Relaxed structures: P63/mcm Ta5N6(0001) on I4/mcm SrS2(001)

5 cells of Ta5N6(0001) on 3 of SrS2(001), with [1-100] along [1-10]; the film is strained by +0.1% and −3.7% in the plane and +1.4% along its normal. The learned potential PET-MAD placed the film on the substrate, for up to three pairs of terminations. DFT then relaxed up to 6 Å on each side of the interface, with the rest of the substrate held and the rest of the film rigid, and the same atoms of each slab alone.

The interface (90 N, 60 S, 30 Sr and 75 Ta atoms), relaxed in r2SCAN+rVV10:
255
Lattice="6.1029 6.1029 0 -12.2057 6.1029 0 0 0 50.4" pbc="T T F"
S -8.42 5.364 7.343
S -2.317 5.364 7.343
S 3.786 5.364 7.343
S -9.89 6.848 7.344
S -3.787 6.848 7.344
S 2.316 6.848 7.344
Sr -3.047 3.053 8.967
Sr -6.1 6.098 8.959
Sr 0.003 6.098 8.959
Sr -9.15 9.156 8.967
Sr -3.047 9.156 8.967
Sr -6.1 12.201 8.959
S 0.743 2.308 10.814
S -6.847 3.8 10.821
S -0.744 3.8 10.821
S -5.36 8.41 10.814
S 0.743 8.41 10.814
S -6.847 9.903 10.821
S -9.902 5.358 10.919
S -3.799 5.358 10.919
S 2.304 5.358 10.919
S -8.406 6.846 10.919
S -2.303 6.846 10.919
S 3.799 6.846 10.919
Sr 0 0 12.788
Sr -3.051 3.051 12.788
Sr 3.051 3.051 12.788
Sr -6.103 6.103 12.788
Sr 0 6.103 12.788
Sr -3.051 9.154 12.788
S -0.743 2.308 14.697
S -5.359 3.795 14.697
S 0.743 3.795 14.697
S -8.411 5.359 14.697
S -2.308 5.359 14.697
S 3.795 5.359 14.697
S -9.898 6.846 14.697
S -3.795 6.846 14.697
S 2.308 6.846 14.697
S -6.846 8.411 14.697
S -0.743 8.411 14.697
S -5.359 9.898 14.697
Sr 0 0 16.605
Sr -3.051 3.051 16.605
Sr 3.051 3.051 16.605
Sr -6.103 6.103 16.605
Sr 0 6.103 16.605
Sr -3.051 9.154 16.605
S 0.743 2.308 18.514
S -6.846 3.795 18.514
S -0.743 3.795 18.514
S -9.898 5.36 18.514
S -3.795 5.359 18.514
S 2.308 5.359 18.514
S -8.411 6.846 18.514
S -2.308 6.846 18.514
S 3.795 6.846 18.514
S -5.359 8.411 18.514
S 0.743 8.411 18.514
S -6.846 9.898 18.514
Sr 0 0 20.423
Sr -3.051 3.051 20.423
Sr 3.051 3.051 20.423
Sr -6.103 6.103 20.423
Sr 0 6.103 20.423
Sr -3.051 9.154 20.423
S -5.359 3.797 22.338
S 0.753 3.783 22.321
S -2.305 5.347 22.266
S 3.809 5.349 22.323
S 2.308 6.837 22.264
S -9.901 6.869 22.296
S -6.847 8.427 22.283
S -5.345 9.918 22.292
S -0.759 2.303 22.357
S -8.416 5.369 22.354
S -3.799 6.84 22.373
S -0.735 8.38 22.36
Sr -3.059 3.039 24.274
Sr 0.084 5.955 24.295
Sr -6.207 6.178 24.304
Sr -3.059 9.193 24.298
Sr 0.106 0.118 24.394
Sr -9.187 9.1 24.369
S 2.966 6.284 25.531
S -5.882 8.999 25.534
S -6.468 3.498 25.614
S -2.601 5.726 25.621
S 0.429 2.761 25.872
S -9.383 6.431 25.901
Ta -10.573 7.632 27.755
Ta -6.912 3.962 27.881
Ta -2.093 5.245 27.875
Ta 2.84 6.416 27.881
Ta -5.734 8.885 27.88
N 0.461 2.718 28.943
N -2.48 3.631 28.877
N -5.342 4.374 28.9
N 2.415 4.841 28.891
N -8.088 5.161 28.901
N -0.469 5.609 28.874
N -11.016 6.088 28.876
N -3.221 6.399 28.92
N 4.423 6.815 28.889
N -6.132 7.282 28.879
N 1.669 7.609 28.883
N -9.026 8.045 28.876
N -1.246 8.503 28.903
N -4.122 9.259 28.878
N -6.884 10.061 28.89
Ta -0.055 1.14 30.208
Ta -2.831 1.99 30.223
Ta 2.046 3.2 30.216
Ta -0.795 3.926 30.194
Ta -3.724 4.795 30.234
Ta 4.082 5.151 30.218
Ta -6.494 5.65 30.228
Ta 1.155 6.017 30.217
Ta -9.346 6.374 30.187
Ta -1.609 6.869 30.239
Ta -4.466 7.597 30.215
Ta -7.392 8.457 30.217
Ta 0.425 8.81 30.221
Ta -2.505 9.68 30.223
Ta -5.272 10.538 30.221
N 0.397 2.748 31.583
N -2.463 3.599 31.58
N -5.312 4.382 31.584
N 2.416 4.819 31.579
N -8.145 5.191 31.575
N -0.428 5.597 31.574
N -11.007 6.037 31.574
N -3.265 6.411 31.587
N 4.454 6.824 31.575
N -6.131 7.267 31.577
N 1.624 7.627 31.575
N -8.969 8.043 31.571
N -1.245 8.482 31.588
N -4.094 9.264 31.577
N -6.921 10.069 31.576
Ta -4.11 3.159 32.818
Ta -6.93 4.007 32.794
Ta 0.775 4.38 32.813
Ta -2.043 5.222 32.79
Ta 2.836 6.446 32.791
Ta -7.777 6.822 32.812
Ta -10.588 7.664 32.779
Ta -2.891 8.042 32.819
Ta -5.712 8.893 32.791
Ta -6.55 11.712 32.809
N -0.012 1.13 34.096
N -2.9 1.959 34.086
N 1.982 3.18 34.086
N -0.842 4.021 34.088
N -3.674 4.791 34.096
N 4.04 5.241 34.088
N -6.562 5.621 34.086
N 1.208 6.012 34.096
N -9.386 6.462 34.088
N -1.68 6.841 34.086
N -4.504 7.682 34.088
N -7.336 8.453 34.096
N 0.379 8.903 34.088
N -2.453 9.674 34.096
N -5.341 10.503 34.086
Ta 0.34 2.766 35.438
Ta -2.445 3.562 35.438
Ta -5.312 4.445 35.438
Ta 2.437 4.782 35.438
Ta -8.204 5.207 35.438
Ta -0.429 5.666 35.438
Ta -10.989 6.003 35.438
Ta -3.322 6.428 35.438
Ta 4.453 6.886 35.438
Ta -6.107 7.224 35.438
Ta 1.56 7.648 35.438
Ta -8.973 8.107 35.438
Ta -1.225 8.444 35.438
Ta -4.091 9.327 35.438
Ta -6.984 10.09 35.438
N -0.013 1.132 36.782
N -2.901 1.957 36.791
N 1.981 3.178 36.791
N -0.84 4.02 36.789
N -3.675 4.794 36.782
N 4.042 5.241 36.789
N -6.563 5.619 36.791
N 1.207 6.015 36.782
N -9.384 6.461 36.789
N -1.681 6.839 36.791
N -4.502 7.682 36.789
N -7.337 8.456 36.782
N 0.381 8.902 36.789
N -2.454 9.676 36.782
N -5.342 10.501 36.791
Ta -4.088 3.169 38.097
Ta -6.934 3.98 38.091
Ta 0.794 4.389 38.097
Ta -2.052 5.201 38.091
Ta 2.83 6.422 38.091
Ta -7.75 6.83 38.097
Ta -10.596 7.642 38.091
Ta -2.868 8.051 38.097
Ta -5.714 8.863 38.091
Ta -6.529 11.713 38.097
N 0.412 2.747 39.377
N -2.449 3.584 39.385
N -5.307 4.366 39.376
N 2.433 4.805 39.385
N -8.132 5.188 39.377
N -0.425 5.587 39.376
N -10.993 6.026 39.385
N -3.25 6.409 39.377
N 4.457 6.808 39.376
N -6.111 7.246 39.385
N 1.632 7.629 39.377
N -8.969 8.028 39.376
N -1.228 8.467 39.385
N -4.087 9.249 39.376
N -6.912 10.07 39.377
Ta -0.052 1.129 40.708
Ta -2.83 1.975 40.711
Ta 2.052 3.196 40.711
Ta -0.794 3.928 40.721
Ta -3.714 4.791 40.708
Ta 4.088 5.148 40.721
Ta -6.492 5.637 40.711
Ta 1.169 6.012 40.708
Ta -9.338 6.369 40.721
Ta -1.61 6.858 40.711
Ta -4.456 7.59 40.721
Ta -7.375 8.453 40.708
Ta 0.426 8.81 40.721
Ta -2.493 9.673 40.708
Ta -5.271 10.519 40.711
N 0.45 2.719 42.086
N -2.454 3.612 42.078
N -5.336 4.371 42.078
N 2.428 4.833 42.078
N -8.094 5.16 42.086
N -0.454 5.592 42.078
N -10.998 6.053 42.078
N -3.212 6.38 42.086
N 4.428 6.813 42.078
N -6.116 7.274 42.078
N 1.67 7.601 42.086
N -8.998 8.033 42.078
N -1.234 8.495 42.078
N -4.116 9.254 42.078
N -6.874 10.042 42.086
Ta -6.928 3.978 43.017
Ta -2.046 5.198 43.017
Ta 2.837 6.419 43.017
Ta -10.59 7.639 43.017
Ta -5.707 8.86 43.017

The strained slab of P63/mcm Ta5N6(0001) alone (90 N and 75 Ta atoms), relaxed in r2SCAN+rVV10:
165
Lattice="6.1029 6.1029 0 -12.2057 6.1029 0 0 0 28.8" pbc="T T F"
Ta -6.939 3.99 6.867
Ta -2.057 5.211 6.867
Ta 2.825 6.431 6.867
Ta -10.601 7.652 6.867
Ta -5.719 8.872 6.868
N 0.434 2.737 7.808
N -2.472 3.611 7.806
N -5.333 4.381 7.805
N 2.41 4.831 7.806
N -8.11 5.178 7.808
N -0.451 5.601 7.805
N -11.016 6.052 7.806
N -3.228 6.398 7.808
N 4.431 6.822 7.805
N -6.134 7.272 7.806
N 1.655 7.619 7.808
N -8.995 8.042 7.805
N -1.251 8.493 7.806
N -4.113 9.263 7.805
N -6.889 10.06 7.808
Ta -0.067 1.136 9.166
Ta -2.832 1.991 9.17
Ta 2.05 3.211 9.17
Ta -0.799 3.931 9.159
Ta -3.728 4.798 9.166
Ta 4.083 5.152 9.159
Ta -6.494 5.652 9.17
Ta 1.154 6.018 9.166
Ta -9.343 6.372 9.159
Ta -1.612 6.873 9.17
Ta -4.461 7.593 9.159
Ta -7.39 8.46 9.166
Ta 0.421 8.813 9.159
Ta -2.508 9.68 9.166
Ta -5.273 10.535 9.17
N 0.407 2.753 10.512
N -2.472 3.61 10.518
N -5.322 4.378 10.513
N 2.411 4.83 10.518
N -8.137 5.194 10.512
N -0.439 5.599 10.513
N -11.016 6.051 10.518
N -3.255 6.414 10.512
N 4.443 6.819 10.513
N -6.133 7.272 10.518
N 1.627 7.635 10.512
N -8.983 8.04 10.513
N -1.251 8.492 10.518
N -4.101 9.26 10.513
N -6.917 10.076 10.512
Ta -4.116 3.165 11.785
Ta -6.935 4.013 11.763
Ta 0.766 4.385 11.785
Ta -2.053 5.234 11.763
Ta 2.83 6.454 11.763
Ta -7.778 6.827 11.785
Ta -10.597 7.675 11.763
Ta -2.896 8.047 11.785
Ta -5.714 8.895 11.763
Ta -6.557 11.709 11.785
N -2.904 1.964 13.047
N 1.978 3.185 13.047
N -0.845 4.026 13.049
N 4.037 5.247 13.049
N -6.566 5.626 13.047
N -9.389 6.467 13.049
N -1.683 6.847 13.047
N -4.507 7.688 13.049
N 0.375 8.908 13.049
N -5.345 10.508 13.047
N -0.016 1.135 13.057
N -3.678 4.797 13.057
N 1.205 6.017 13.057
N -7.339 8.458 13.057
N -2.457 9.679 13.057
Ta 0.336 2.771 14.4
Ta -2.449 3.567 14.4
Ta -5.315 4.45 14.399
Ta 2.433 4.788 14.4
Ta -8.208 5.213 14.4
Ta -0.433 5.671 14.399
Ta -10.993 6.008 14.4
Ta -3.326 6.433 14.4
Ta 4.449 6.891 14.399
Ta -6.111 7.229 14.4
Ta 1.557 7.654 14.4
Ta -8.977 8.112 14.399
Ta -1.228 8.45 14.4
Ta -4.095 9.333 14.399
Ta -6.987 10.095 14.4
N -0.017 1.138 15.743
N -3.678 4.799 15.743
N 1.204 6.02 15.743
N -7.34 8.461 15.743
N -2.458 9.682 15.743
N -2.905 1.962 15.752
N 1.978 3.183 15.752
N -0.843 4.025 15.751
N 4.039 5.246 15.751
N -6.566 5.624 15.752
N -9.387 6.466 15.751
N -1.684 6.845 15.752
N -4.505 7.687 15.751
N 0.377 8.908 15.751
N -5.346 10.506 15.752
Ta -4.092 3.174 17.059
Ta -6.938 3.986 17.052
Ta 0.791 4.395 17.059
Ta -2.056 5.206 17.052
Ta 2.827 6.427 17.052
Ta -7.753 6.836 17.059
Ta -10.599 7.647 17.052
Ta -2.871 8.056 17.059
Ta -5.717 8.868 17.052
Ta -6.533 11.718 17.059
N 0.408 2.752 18.339
N -2.452 3.59 18.347
N -5.311 4.372 18.337
N 2.43 4.81 18.347
N -8.136 5.193 18.339
N -0.428 5.592 18.337
N -10.996 6.031 18.347
N -3.254 6.414 18.339
N 4.454 6.813 18.337
N -6.114 7.251 18.347
N 1.629 7.634 18.339
N -8.973 8.033 18.337
N -1.232 8.472 18.347
N -4.09 9.254 18.337
N -6.915 10.076 18.339
Ta -0.055 1.135 19.669
Ta -2.834 1.981 19.672
Ta 2.049 3.201 19.672
Ta -0.798 3.933 19.682
Ta -3.717 4.796 19.669
Ta 4.085 5.154 19.682
Ta -6.495 5.642 19.672
Ta 1.165 6.017 19.669
Ta -9.342 6.374 19.682
Ta -1.613 6.863 19.672
Ta -4.459 7.595 19.682
Ta -7.379 8.458 19.669
Ta 0.423 8.815 19.682
Ta -2.496 9.679 19.669
Ta -5.275 10.525 19.672
N 0.446 2.724 21.047
N -2.458 3.618 21.039
N -5.34 4.377 21.039
N 2.424 4.838 21.039
N -8.098 5.165 21.047
N -0.458 5.597 21.039
N -11.002 6.059 21.039
N -3.215 6.386 21.047
N 4.425 6.818 21.039
N -6.12 7.279 21.039
N 1.667 7.606 21.047
N -9.002 8.038 21.039
N -1.237 8.5 21.039
N -4.119 9.259 21.039
N -6.877 10.047 21.047
Ta -6.932 3.983 21.979
Ta -2.049 5.203 21.979
Ta 2.833 6.424 21.979
Ta -10.593 7.645 21.979
Ta -5.711 8.865 21.979
